Relaxed surfaces of Mg4N40CrSnIn34 (Pm)

Miller indices refer to the conventional cell with roughly a = 30.4 Å, b = 7.1 Å, c = 5.7 Å, beta = 89.5°. A slab's termination, or an adsorbate's site, needn't be the most stable one. Unless it was free, the lattice is the bulk crystal's, which may come from another functional.

A (100) slab (1 Cr, 34 In, 4 Mg, 40 N and 1 Sn atoms), relaxed in r2SCAN with the first 48 atoms held:
80
Lattice="5.7158 0 0 0 7.0656 0 0 0 42.7865" pbc="T T F"
N 0.914 1.77 13.312
In 4.462 1.774 13.307
N 0.914 5.295 13.312
In 4.462 5.292 13.307
In 1.604 0 14.333
N 3.773 0 14.332
In 1.604 3.533 14.344
N 3.771 3.533 14.348
N 0.915 0 16.384
In 4.461 0 16.383
N 0.914 3.533 16.393
In 4.462 3.533 16.394
In 1.609 1.764 17.41
N 3.775 1.764 17.421
In 1.609 5.301 17.41
N 3.775 5.302 17.421
N 0.908 1.765 19.461
In 4.461 1.765 19.475
N 0.908 5.3 19.461
In 4.461 5.301 19.475
In 1.583 0 20.469
N 3.788 0 20.481
In 1.582 3.533 20.466
N 3.788 3.533 20.476
N 1.601 0 22.63
In 3.806 0 22.64
N 1.601 3.533 22.628
In 3.806 3.533 22.634
In 0.926 1.767 23.627
In 0.926 5.299 23.627
N 4.479 1.768 23.65
N 4.479 5.297 23.65
N 1.611 1.767 25.684
In 3.776 1.77 25.697
N 1.611 5.299 25.684
In 3.776 5.295 25.697
In 0.923 0 26.71
N 4.47 0 26.716
In 0.924 3.533 26.711
N 4.469 3.533 26.738
N 1.609 0 28.761
In 3.777 0 28.759
N 1.612 3.533 28.756
In 3.781 3.533 28.789
N 4.468 1.749 29.813
In 0.926 1.767 29.79
In 0.926 5.298 29.79
N 4.468 5.317 29.813
N 0.94 1.766 7.148
N 0.94 5.3 7.148
In 4.633 1.766 7.413
In 4.633 5.3 7.413
In 1.591 0 8.093
In 1.591 3.533 8.09
N 3.747 0 8.182
N 3.747 3.533 8.178
N 0.919 0 10.22
N 0.919 3.533 10.216
In 4.477 0 10.276
In 4.477 3.533 10.271
In 1.586 1.768 11.245
In 1.586 5.298 11.245
N 3.76 1.768 11.259
N 3.76 5.297 11.259
N 1.609 1.787 31.843
N 1.609 5.279 31.843
In 3.794 1.767 31.872
In 3.794 5.299 31.872
Mg 0.915 0 32.757
Sn 0.981 3.533 32.802
N 4.625 3.533 32.792
N 4.5 0 32.928
N 1.93 0 34.513
Cr 3.73 0 34.621
N 1.771 3.533 34.705
Mg 3.985 3.533 34.731
N 4.053 1.469 35.402
Mg 1.892 1.732 35.407
Mg 1.892 5.333 35.407
N 4.053 5.597 35.402

A (100) slab (1 Cr, 34 In, 4 Mg, 40 N and 1 Sn atoms), relaxed in r2SCAN with the first 48 atoms held:
80
Lattice="5.7158 0 0 0 7.0656 0 0 0 42.7628" pbc="T T F"
N 0.915 0 13.359
In 4.461 0 13.358
N 0.914 3.533 13.368
In 4.462 3.533 13.369
In 1.609 1.764 14.385
N 3.775 1.764 14.396
In 1.609 5.301 14.385
N 3.775 5.302 14.396
N 0.908 1.765 16.436
N 0.908 5.3 16.436
In 4.461 1.765 16.45
In 4.461 5.301 16.45
In 1.583 0 17.445
In 1.582 3.533 17.442
N 3.788 0 17.456
N 3.788 3.533 17.451
N 1.601 0 19.605
In 3.806 0 19.615
N 1.601 3.533 19.603
In 3.806 3.533 19.609
In 0.926 1.767 20.602
N 4.479 1.768 20.625
In 0.926 5.299 20.602
N 4.479 5.297 20.625
N 1.611 1.767 22.659
In 3.776 1.77 22.672
N 1.611 5.299 22.659
In 3.776 5.295 22.672
In 0.923 0 23.685
N 4.47 0 23.691
In 0.924 3.533 23.686
N 4.469 3.533 23.713
N 1.609 0 25.736
In 3.777 0 25.734
N 1.612 3.533 25.731
In 3.781 3.533 25.764
N 4.468 1.749 26.788
In 0.926 1.767 26.766
In 0.926 5.298 26.766
N 4.468 5.317 26.788
N 1.605 1.772 28.814
In 3.787 1.762 28.839
N 1.605 5.294 28.814
In 3.787 5.303 28.839
N 4.632 3.533 29.743
Mg 0.943 0 29.764
Sn 0.997 3.533 29.786
N 4.495 0 29.969
N 0.938 0 7.202
N 0.939 3.533 7.198
In 4.631 0 7.468
In 4.632 3.533 7.465
In 1.589 1.767 8.144
In 1.589 5.298 8.144
N 3.746 1.767 8.233
N 3.746 5.298 8.233
N 0.917 1.768 10.271
In 4.476 1.768 10.327
N 0.917 5.298 10.271
In 4.476 5.297 10.327
In 1.586 0 11.293
N 3.76 0 11.309
In 1.586 3.533 11.299
N 3.76 3.533 11.317
N 2 0 31.513
Cr 3.742 0 31.642
N 1.801 3.533 31.653
Mg 3.905 3.533 31.676
N 4.125 1.458 32.462
Mg 1.729 1.733 32.524
Mg 1.729 5.333 32.524
N 4.125 5.607 32.462
N 1.194 1.71 34.52
N 1.194 5.356 34.52
In 4.787 1.683 34.636
In 4.787 5.383 34.636
In 2.026 3.533 35.106
N 4.057 3.533 35.224
In 2.106 0 35.307
N 4.118 0 35.696

A (210) slab (2 Cr, 68 In, 8 Mg, 80 N and 2 Sn atoms), relaxed in r2SCAN with the first 62 atoms held:
160
Lattice="5.7158 0 0 -0.2885 33.5075 0 0 0 27.6483" pbc="T T F"
In 0.923 12.057 11.418
N 4.47 12.051 11.421
N 1.811 3.36 11.567
Mg 3.891 3.363 11.565
In 0.926 15.598 11.72
N 4.479 15.577 11.731
In 3.787 6.64 11.994
N 1.605 6.659 11.974
In 1.582 19.208 11.988
N 3.788 19.2 11.992
N 1.609 10.197 12.283
In 3.777 10.199 12.282
In 1.609 22.725 12.303
N 3.775 22.715 12.308
N 1.611 13.733 12.587
In 3.776 13.722 12.596
In 1.604 26.259 12.605
N 3.773 26.26 12.604
N 1.601 17.248 12.9
In 3.806 17.242 12.902
In 1.6 29.794 12.919
N 3.77 29.799 12.925
N 0.908 20.865 13.167
In 4.461 20.852 13.173
In 1.583 33.357 13.2
N 3.766 33.39 13.184
N 0.915 24.399 13.47
In 4.461 24.401 13.469
Mg 1.789 3.238 13.577
N 4.106 3.467 13.775
N 0.914 27.932 13.779
In 4.462 27.938 13.78
Mg 0.943 6.545 13.982
N 4.495 6.359 14.068
N 0.913 31.482 14.072
In 4.46 31.501 14.063
In 0.926 10.009 14.32
N 4.468 9.981 14.313
N 1.208 1.49 14.408
In 4.791 1.478 14.444
In 0.924 13.546 14.622
N 4.469 13.521 14.633
N 2.026 4.953 14.722
Cr 3.74 4.835 14.777
In 0.926 17.087 14.922
N 4.479 17.065 14.931
In 3.787 8.127 15.19
N 1.605 8.154 15.188
In 1.583 20.695 15.193
N 3.788 20.685 15.197
N 1.612 11.692 15.484
In 3.781 11.661 15.498
In 1.609 24.213 15.502
N 3.775 24.203 15.506
N 1.611 15.222 15.79
In 3.776 15.208 15.792
In 1.604 27.739 15.813
N 3.771 27.735 15.814
N 1.601 18.736 16.104
In 3.806 18.727 16.108
In 1.6 31.276 16.105
N 3.77 31.275 16.097
Mg 2.136 0.192 7.386
N 4.176 0.56 7.55
N 4.536 3.37 7.9
N 4.407 6.984 7.863
N 1.059 31.98 7.905
Mg 0.813 3.503 7.991
In 0.719 6.994 8.169
N 4.435 10.514 8.22
In 4.796 32.287 8.22
N 2.014 1.981 8.341
Cr 3.778 1.937 8.483
In 0.747 10.512 8.452
N 4.453 14.05 8.483
In 0.768 14.046 8.718
N 1.597 5.191 8.824
In 3.762 5.185 8.759
N 3.82 17.66 8.772
In 3.776 8.669 8.997
In 1.745 17.714 8.96
N 1.618 8.689 9.066
N 3.79 21.197 9.094
N 1.642 12.213 9.339
In 3.8 12.214 9.295
In 1.763 21.206 9.311
N 3.79 24.738 9.395
In 3.873 15.714 9.62
In 1.762 24.73 9.623
N 1.622 15.707 9.666
N 3.803 28.285 9.687
In 4.425 19.339 9.883
N 0.867 19.369 9.918
In 1.768 28.276 9.922
In 1.663 31.787 9.952
N 3.812 31.778 10.02
N 4.061 1.747 10.217
N 0.875 22.894 10.227
In 4.43 22.89 10.184
Mg 1.834 1.695 10.413
N 0.884 26.431 10.523
In 4.438 26.431 10.476
N 4.617 5.083 10.787
Sn 0.964 5.028 10.857
In 4.48 29.906 10.85
N 0.92 29.956 10.861
N 4.447 8.505 11.132
In 0.896 8.512 11.162
N 0.933 33.428 11.16
In 4.514 33.468 11.189
In 4.481 22.344 16.349
In 1.879 1.242 16.411
N 4.042 1.243 16.426
N 4.159 4.692 16.435
N 0.92 22.355 16.365
In 4.486 25.886 16.636
Mg 1.648 4.708 16.733
N 0.931 25.882 16.676
In 4.488 29.432 16.932
N 0.931 29.421 16.978
Sn 1.038 7.93 17.24
N 4.656 7.983 17.221
N 0.925 32.918 17.334
In 4.48 32.932 17.285
N 1.176 2.935 17.528
In 4.766 2.929 17.551
In 0.969 11.499 17.592
N 4.522 11.5 17.578
Mg 3.792 6.238 17.796
In 0.965 15.036 17.914
N 4.518 15.035 17.869
N 1.818 6.251 17.955
In 3.704 9.625 18.127
In 0.974 18.596 18.216
N 4.53 18.565 18.175
N 1.654 9.613 18.263
N 3.78 22.24 18.409
In 3.637 13.203 18.478
In 1.526 22.228 18.475
N 1.607 13.176 18.696
N 3.754 25.745 18.727
In 3.634 16.732 18.785
In 1.596 25.735 18.801
N 1.606 16.73 18.997
N 3.755 29.293 19.025
In 3.663 20.237 19.122
In 1.593 29.28 19.104
N 1.588 20.277 19.314
In 4.626 23.914 19.35
N 3.754 32.837 19.386
In 1.996 2.632 19.454
In 1.587 32.798 19.462
N 4.044 2.937 19.561
N 0.94 23.893 19.601
In 4.633 27.456 19.622
N 0.943 27.425 19.873
In 4.626 30.995 19.964
In 4.888 1.136 20.22
N 0.938 30.947 20.225
N 1.204 1.03 20.531

A (310) slab (2 Cr, 68 In, 8 Mg, 80 N and 2 Sn atoms), relaxed in r2SCAN with the first 62 atoms held:
160
Lattice="5.7158 0 0 -0.2885 37.0455 0 0 0 26.497" pbc="T T F"
N 3.764 31.447 11.085
In 1.598 31.474 11.066
N 1.609 6.528 11.24
In 3.777 6.53 11.239
N 3.77 27.948 11.352
In 1.6 27.95 11.359
N 1.605 2.99 11.548
In 3.787 2.975 11.57
In 1.604 24.416 11.683
N 3.771 24.412 11.686
N 1.522 36.716 11.717
Mg 3.603 36.719 11.715
N 0.919 33.32 11.907
In 4.503 33.283 11.899
In 1.609 20.889 11.987
N 3.775 20.88 11.993
N 0.915 29.787 12.244
In 4.469 29.78 12.249
In 1.583 17.371 12.291
N 3.788 17.362 12.297
N 0.914 26.271 12.538
In 4.462 26.273 12.532
In 0.926 13.77 12.648
N 4.479 13.751 12.66
N 0.914 22.736 12.855
In 4.462 22.735 12.856
In 0.924 10.231 12.965
N 4.469 10.209 12.98
N 0.908 19.208 13.161
In 4.461 19.196 13.169
In 0.926 6.695 13.279
N 4.468 6.666 13.277
Mg 0.943 3.225 13.545
N 1.601 15.599 13.527
In 3.806 15.591 13.532
N 4.495 3.057 13.662
Mg 1.5 36.943 13.718
N 1.611 12.084 13.825
In 3.776 12.071 13.83
N 4.106 0.157 13.874
In 1.583 33.54 13.933
N 3.766 33.571 13.911
N 1.612 8.554 14.135
In 3.781 8.526 14.154
In 1.6 29.983 14.272
N 3.77 29.989 14.278
N 2.026 1.785 14.549
N 1.605 5.018 14.455
In 3.787 4.992 14.461
Cr 3.74 1.678 14.624
In 1.604 26.447 14.574
N 3.773 26.447 14.574
N 0.919 35.365 14.839
In 1.609 22.913 14.888
N 3.775 22.905 14.895
In 4.503 35.36 14.876
N 0.913 31.844 15.116
In 4.46 31.862 15.104
In 1.582 19.395 15.186
N 3.788 19.387 15.191
N 0.914 28.297 15.442
In 4.462 28.303 15.442
N 4.447 6.155 7.132
N 4.419 2.596 7.432
In 0.764 6.286 7.41
In 0.732 2.688 7.733
N 1.599 8.09 8.013
In 3.635 7.779 8.141
N 3.819 29.531 8.135
N 4.262 36.079 8.104
In 3.773 4.446 8.24
Mg 1.774 32.944 8.179
Mg 0.53 36.264 8.157
N 1.611 4.523 8.299
N 3.861 33.242 8.317
In 1.783 29.501 8.393
N 3.794 25.946 8.464
In 3.773 0.976 8.632
N 1.605 1.021 8.694
In 1.764 25.948 8.691
N 3.786 22.395 8.781
N 1.716 34.834 8.789
Cr 3.492 34.776 8.94
In 1.758 22.414 9.002
N 0.936 31.332 8.966
In 4.513 31.312 9.039
N 3.788 18.843 9.097
In 4.441 27.807 9.225
In 1.761 18.885 9.304
N 0.888 27.788 9.272
N 3.817 15.303 9.387
In 1.74 15.386 9.562
N 0.877 24.248 9.601
In 4.429 24.25 9.559
N 4.456 11.687 9.727
N 0.873 20.711 9.913
In 4.426 20.702 9.871
In 0.916 8.217 10.037
In 0.78 11.715 9.955
N 4.472 8.212 10.067
In 4.423 17.146 10.193
N 0.866 17.185 10.221
In 0.907 4.68 10.408
N 4.448 4.667 10.379
In 3.869 13.53 10.549
N 1.614 13.531 10.596
Sn 0.97 1.192 10.725
N 4.62 1.235 10.651
N 3.766 34.906 10.679
N 1.628 10.038 10.917
In 3.781 10.075 10.899
Mg 1.538 34.907 10.859
In 0.93 15.761 15.588
N 4.494 15.79 15.57
N 0.927 24.762 15.746
In 4.481 24.762 15.709
N 4.508 12.269 15.913
In 0.955 12.27 15.957
N 0.918 21.224 16.083
In 4.47 21.211 16.062
In 0.968 8.745 16.242
N 4.523 8.744 16.227
N 4.093 1.839 16.321
N 1.61 17.609 16.416
Sn 1.056 5.178 16.507
N 4.679 5.245 16.463
In 3.629 14.107 16.516
In 3.8 17.607 16.458
Mg 1.797 1.885 16.663
N 1.596 14.126 16.741
In 3.634 10.57 16.825
N 3.727 35.473 16.915
N 1.604 10.582 17.05
In 1.575 35.499 16.951
In 3.708 6.999 17.1
N 1.661 7.012 17.23
In 1.574 31.999 17.238
N 3.734 31.997 17.184
Mg 3.821 3.647 17.331
In 4.973 0.238 17.431
N 1.859 3.677 17.506
N 3.735 28.467 17.514
In 1.577 28.474 17.566
N 1.243 0.306 17.719
N 3.748 24.941 17.797
In 4.633 33.803 17.847
In 1.589 24.951 17.87
N 3.772 21.423 18.121
In 4.621 30.304 18.1
N 0.94 33.821 18.079
In 1.553 21.467 18.188
In 0.807 18.122 18.309
N 0.929 30.318 18.341
In 4.625 26.767 18.415
N 4.5 17.762 18.46
In 4.616 23.241 18.732
N 0.934 26.789 18.657
N 0.928 23.289 18.995
In 3.656 19.515 19.141
N 1.589 19.682 19.407

A (110) slab (2 Cr, 68 In, 8 Mg, 80 N and 2 Sn atoms), relaxed in r2SCAN with the first 62 atoms held:
160
Lattice="5.7158 0 0 -0.2885 31.1927 0 0 0 28.184" pbc="T T F"
N 4.479 13.931 11.636
In 0.926 13.954 11.632
N 0.915 21.409 11.713
In 4.461 21.41 11.713
Sn 0.997 4.609 11.993
N 4.632 4.65 11.983
In 3.776 11.937 12.098
N 1.611 11.951 12.099
In 1.6 26.802 12.282
N 3.77 26.805 12.289
N 1.811 2.809 12.411
Mg 3.891 2.813 12.41
In 1.583 17.429 12.638
N 3.788 17.418 12.641
N 0.914 24.802 12.741
In 4.462 24.808 12.744
In 0.926 7.95 13.028
N 4.468 7.932 13.051
N 1.601 15.325 13.128
In 3.806 15.316 13.13
In 1.583 30.231 13.288
N 3.766 30.267 13.28
In 3.787 5.932 13.503
N 1.605 5.954 13.488
In 1.609 20.809 13.664
N 3.775 20.798 13.666
N 0.913 28.216 13.757
In 4.46 28.237 13.752
N 4.47 11.345 14.053
In 0.923 11.351 14.052
N 0.908 18.812 14.129
In 4.461 18.798 14.132
Mg 1.789 2.277 14.353
N 1.609 9.354 14.516
In 3.777 9.355 14.516
N 4.106 2.46 14.595
In 1.604 24.196 14.692
N 3.771 24.192 14.693
N 1.208 0.396 14.808
In 4.791 0.377 14.84
N 4.479 14.732 15.081
In 0.926 14.754 15.075
N 0.914 22.2 15.156
In 4.462 22.199 15.156
Mg 0.943 5.43 15.429
N 4.495 5.231 15.475
In 3.776 12.739 15.547
N 1.611 12.751 15.54
In 1.6 27.598 15.704
N 3.77 27.598 15.696
N 2.026 3.72 15.826
Cr 3.74 3.593 15.856
In 1.582 18.233 16.079
N 3.788 18.224 16.081
N 0.914 25.601 16.174
In 4.462 25.604 16.17
N 4.468 8.725 16.458
In 0.926 8.751 16.471
N 1.601 16.127 16.568
In 3.806 16.121 16.57
N 3.764 30.946 16.749
In 1.598 30.978 16.742
N 4.455 9.725 7.104
In 0.77 9.555 7.377
N 1.596 7.658 7.597
Mg 2.145 0.568 7.664
N 3.786 22.567 7.749
In 3.632 7.948 7.78
N 1.067 29.972 7.826
N 4.187 0.892 7.901
In 1.752 22.414 8.016
N 4.46 13.115 8.147
N 0.918 20.522 8.25
In 4.804 30.202 8.195
In 0.777 13.032 8.388
In 4.593 20.778 8.426
In 3.79 11.164 8.549
N 1.627 11.103 8.603
N 4.559 3.577 8.802
N 3.809 25.989 8.798
Mg 0.842 3.707 8.888
N 2.03 2.131 8.959
In 1.773 25.902 9.042
Cr 3.792 2.053 9.09
N 3.811 16.601 9.164
N 0.91 23.973 9.238
In 4.461 24.022 9.173
In 1.731 16.609 9.369
In 0.912 7.122 9.554
N 4.461 7.109 9.564
N 1.621 14.489 9.642
In 3.871 14.516 9.597
In 1.669 29.354 9.788
N 3.819 29.335 9.853
In 3.775 5.13 10.056
N 1.611 5.172 10.075
In 1.609 19.991 10.198
N 3.768 19.968 10.232
In 4.487 27.33 10.278
N 0.929 27.373 10.297
In 0.911 10.529 10.631
N 4.455 10.527 10.591
In 4.441 17.951 10.643
N 4.071 1.514 10.748
N 0.881 18.009 10.68
Mg 1.835 1.425 10.932
N 1.606 8.543 11.064
In 3.78 8.537 11.09
N 3.791 23.406 11.222
In 1.621 23.394 11.266
N 0.938 30.722 11.304
In 4.517 30.754 11.342
In 3.776 6.725 16.916
N 1.596 6.759 16.929
In 1.606 21.614 17.109
N 3.777 21.632 17.122
N 0.931 28.968 17.243
In 4.481 28.977 17.2
N 4.147 3.121 17.457
N 4.498 12.148 17.507
In 0.943 12.203 17.542
N 0.916 19.617 17.589
In 4.466 19.626 17.569
Mg 1.67 3.076 17.754
N 1.633 10.199 17.941
In 3.791 10.166 17.98
N 3.755 25.041 18.146
N 1.177 1.188 18.188
In 4.768 1.173 18.199
In 1.592 25.06 18.182
N 4.526 15.534 18.565
In 0.974 15.562 18.615
N 0.908 23.049 18.59
In 4.462 23.063 18.634
In 3.639 13.603 18.782
Sn 1.026 6.111 18.897
N 4.644 6.193 18.89
N 1.605 13.568 19.004
Mg 3.791 4.373 19.109
N 3.751 28.434 19.237
N 1.816 4.335 19.27
In 1.581 28.382 19.297
In 4.608 26.501 19.429
In 1.512 19.047 19.632
N 3.785 19.102 19.577
In 0.811 9.379 19.729
N 0.929 26.404 19.668
In 3.674 16.994 19.829
N 4.487 9.627 19.94
In 1.995 0.461 20.001
N 1.595 16.972 20.042
In 3.724 7.696 20.094
N 4.042 0.74 20.161
N 1.668 7.557 20.261
In 1.733 22.261 20.403
In 4.594 30.031 20.423
N 3.77 22.528 20.586
N 0.91 29.86 20.706
In 4.591 20.632 20.825
N 0.913 20.476 21.09
